Relaxed structures from a DFT study of these cases:
- (diisopropylamino)silane adsorbed on a full inhibitor layer of butanethiol (bound by BuSH → C4H9S* + ½ H2; 5.9 per nm²) on bare Mo(110)
- the reaction SiH3(NiPr2) → SiH2(NiPr2)* + H* (SiH3(NiPr2) = (diisopropylamino)silane) at a full inhibitor layer of butanethiol (bound by BuSH → C4H9S* + ½ H2; 5.9 per nm²) on bare Mo(110)
- the reaction SiH3(NiPr2) → SiH3* + NiPr2* (SiH3(NiPr2) = (diisopropylamino)silane) at a full inhibitor layer of butanethiol (bound by BuSH → C4H9S* + ½ H2; 5.9 per nm²) on bare Mo(110)
- the reaction [C4H9S]* + SiH3(NiPr2) → NiPr2* + [C4H9S]SiH3 (SiH3(NiPr2) = (diisopropylamino)silane) at a full inhibitor layer of butanethiol (bound by BuSH → C4H9S* + ½ H2; 5.9 per nm²) on bare Mo(110)
- (diisopropylamino)silane adsorbed on a full inhibitor layer of butanethiol (bound by BuSH → C4H9S* + ½ H2; 5.9 per nm²), less one molecule per cell, on bare Mo(110)
- the reaction SiH3(NiPr2) → SiH2(NiPr2)* + H* (SiH3(NiPr2) = (diisopropylamino)silane) at a full inhibitor layer of butanethiol (bound by BuSH → C4H9S* + ½ H2; 5.9 per nm²), less one molecule per cell, on bare Mo(110)
- the reaction SiH3(NiPr2) → SiH3* + NiPr2* (SiH3(NiPr2) = (diisopropylamino)silane) at a full inhibitor layer of butanethiol (bound by BuSH → C4H9S* + ½ H2; 5.9 per nm²), less one molecule per cell, on bare Mo(110)
- the reaction [C4H9S]* + SiH3(NiPr2) → NiPr2* + [C4H9S]SiH3 (SiH3(NiPr2) = (diisopropylamino)silane) at a full inhibitor layer of butanethiol (bound by BuSH → C4H9S* + ½ H2; 5.9 per nm²), less one molecule per cell, on bare Mo(110)

They can include metastable forms and reference structures, such as a clean host or a free molecule. Learned potentials proposed many of the starting structures, and made any amorphous part.

A slab (C38H89Mo88NS8Si), relaxed in r2SCAN+rVV10 with the first 44 atoms held:
225
Lattice="12.9631 0 0 -6.1003 11.8623 0 0 0 32.5" pbc="T T F"
Mo 6.482 0 6
Mo 9.15 0.539 6
Mo 11.819 1.078 6
Mo 1.525 1.618 6
Mo 4.194 2.157 6
Mo 6.863 2.696 6
Mo 9.532 3.235 6
Mo -0.762 3.774 6
Mo 1.906 4.314 6
Mo 4.575 4.853 6
Mo 7.244 5.392 6
Mo -3.05 5.931 6
Mo -0.381 6.47 6
Mo 2.288 7.01 6
Mo 4.957 7.549 6
Mo 7.625 8.088 6
Mo -2.669 8.627 6
Mo 0 9.166 6
Mo 2.669 9.706 6
Mo 5.338 10.245 6
Mo -4.957 10.784 6
Mo -2.288 11.323 6
Mo 0 0 8.223
Mo 2.669 0.539 8.223
Mo 5.338 1.078 8.223
Mo 8.007 1.618 8.223
Mo 10.676 2.157 8.223
Mo 0.381 2.696 8.223
Mo 3.05 3.235 8.223
Mo 5.719 3.774 8.223
Mo 8.388 4.314 8.223
Mo -1.906 4.853 8.223
Mo 0.763 5.392 8.223
Mo 3.431 5.931 8.223
Mo 6.1 6.47 8.223
Mo 8.769 7.01 8.223
Mo -1.525 7.549 8.223
Mo 1.144 8.088 8.223
Mo 3.813 8.627 8.223
Mo 6.482 9.166 8.223
Mo -3.813 9.706 8.223
Mo -1.144 10.245 8.223
Mo 1.525 10.784 8.223
Mo 4.194 11.323 8.223
Mo 9.145 0.53 10.445
Mo 11.814 1.11 10.448
Mo 4.548 4.87 10.448
Mo 7.264 5.375 10.421
Mo -3.039 5.934 10.424
Mo -0.382 6.49 10.441
Mo 7.588 8.126 10.397
Mo -2.65 8.622 10.426
Mo -0.01 9.158 10.444
Mo 2.664 9.706 10.442
Mo -4.967 10.793 10.449
Mo -2.302 11.353 10.425
Mo 0.408 11.861 10.448
Mo 1.551 1.637 10.533
Mo 4.207 2.146 10.457
Mo 6.873 2.702 10.456
Mo 9.504 3.227 10.473
Mo -0.762 3.767 10.456
Mo 1.887 4.291 10.506
Mo 2.292 7.017 10.454
Mo 4.965 7.561 10.461
Mo 5.344 10.244 10.461
Mo -1.846 4.86 12.532
Mo 8.765 7.06 12.5
Mo -3.801 9.667 12.534
Mo 5.315 1.004 12.583
Mo 10.607 2.103 12.601
Mo 5.854 3.836 12.607
Mo 0.803 5.368 12.601
Mo 6.118 6.51 12.561
Mo 1.174 8.087 12.609
Mo 3.822 8.62 12.586
Mo -1.105 10.224 12.56
Mo 1.526 10.77 12.604
Mo 4.199 11.333 12.621
Mo 6.805 11.854 12.616
Mo 2.599 0.465 12.741
Mo 3.194 3.181 12.746
Mo 8.466 4.428 12.72
Mo 3.453 5.904 12.724
Mo -1.556 7.521 12.71
Mo 7.961 1.629 12.775
Mo 6.502 9.206 12.786
Mo 0.27 2.674 12.992
H 4.343 4.365 13.695
H 1.823 6.574 13.663
S 9.826 6.054 14.357
S 5.243 7.785 14.397
S -0.449 8.907 14.432
S -5.002 10.701 14.385
S 8.785 0.004 14.49
S 3.912 1.559 14.452
S 7.217 3.308 14.489
Si 1.706 4.091 14.511
H 1.018 2.521 14.634
S 11.398 2.879 14.719
H 11.057 0.712 15.764
H 3.639 5.405 15.843
H 1.328 6.877 15.819
H 1.963 9.958 15.764
H 8.055 5.894 15.924
H 8.765 7.513 15.909
H 2.917 7.57 15.944
H -2.316 8.477 15.876
C 1.865 11.033 15.942
H 0.808 11.302 15.88
H 6.319 4.888 16.022
C 8.994 6.446 15.981
C -1.417 9.079 16.009
H -1.717 10.128 15.999
C 11.505 1.649 16.1
H 5.499 3.335 16.122
C 6.482 3.81 16.121
H 1.093 0.326 16.214
N 1.912 4.389 16.218
C 5.528 7.732 16.241
C -5.279 11.135 16.172
H -0.395 1.49 16.262
C 3.605 1.568 16.277
H 6.601 11.095 16.271
H 2.645 1.074 16.405
C 2.221 6.895 16.44
H 6.608 7.647 16.362
H 3.452 2.621 16.519
H 0.148 3.425 16.534
H 5.075 6.791 16.549
H 4.024 9.236 16.483
C 2.824 5.483 16.578
H -0.389 5.736 16.794
H 5.633 9.759 16.89
H -1.314 11.741 16.94
C 4.945 8.92 16.981
H 5.616 1.411 17.058
C 0.834 4.014 17.143
C 4.641 0.934 17.187
H 9.786 2.28 17.23
H 10.063 5.044 17.19
C 9.79 6.104 17.213
H -2.234 6.657 17.209
H -0.386 7.648 17.213
C -0.626 8.709 17.238
H 0.331 9.229 17.215
H 8.171 9.282 17.167
H -3.498 10.468 17.176
H 3.573 11.253 17.204
C 2.503 11.469 17.244
H 8.515 0.691 17.342
H 8.251 3.962 17.332
C -4.581 10.353 17.263
C 10.868 2.201 17.361
H 7.499 2.384 17.358
C 7.283 3.457 17.356
H 1.956 7.326 17.408
H 11.221 3.224 17.514
C 0.028 5.2 17.645
H 1.69 2.189 17.964
C 3.442 5.291 17.959
H 3.826 4.281 18.082
H 4.267 5.984 18.105
H 0.63 5.885 18.241
C 1.245 3.117 18.314
H -0.796 4.86 18.275
H 2.034 9.72 18.4
H 0.787 10.946 18.394
H 8.07 5.886 18.483
C 9.019 6.427 18.487
H 8.749 7.488 18.479
H -2.337 8.531 18.52
C 4.657 8.66 18.463
C -1.368 9.037 18.525
H -1.601 10.105 18.536
C 1.868 10.8 18.456
H 10.702 0.414 18.563
C 4.158 1.086 18.635
H 12.271 1.158 18.602
C 11.203 1.381 18.605
H 5.579 3.259 18.633
C 6.513 3.824 18.622
H 6.216 4.875 18.566
H 3.751 8.054 18.556
C -5.06 10.863 18.628
H 1.152 0.089 18.651
H 6.826 10.684 18.71
H 3.23 0.522 18.755
H 3.876 2.131 18.792
H 2.72 5.492 18.753
H 5.998 6.989 18.842
H 0.354 2.867 18.889
H 4.426 9.619 18.935
H 1.942 3.593 18.999
H 6.715 8.558 19.142
C 5.79 7.989 19.224
H 6.125 1.134 19.538
C 5.15 0.682 19.715
H 8.37 0.55 19.849
H 10.087 5.047 19.773
C 9.801 6.101 19.752
H -2.243 6.684 19.806
H -0.306 7.607 19.763
C -0.595 8.661 19.783
H -4.359 9.182 19.837
C -4.347 10.273 19.841
C 2.357 11.326 19.799
H -0.804 11.466 19.767
C 10.838 2.096 19.898
H 9.79 2.397 19.899
C 7.263 3.579 19.92
H 0.321 9.244 19.877
H -3.302 10.583 19.882
H 7.565 2.536 20.015
H -1.529 3.005 20.024
H 8.165 4.186 19.982
H 3.404 11.08 19.981
H 5.549 7.893 20.285
H 1.773 10.91 20.623
H 4.805 1.012 20.698
H 9.218 6.309 20.652
H -1.192 8.826 20.683
H 11.005 1.466 20.774
H 6.639 3.819 20.784
H -4.827 10.605 20.764
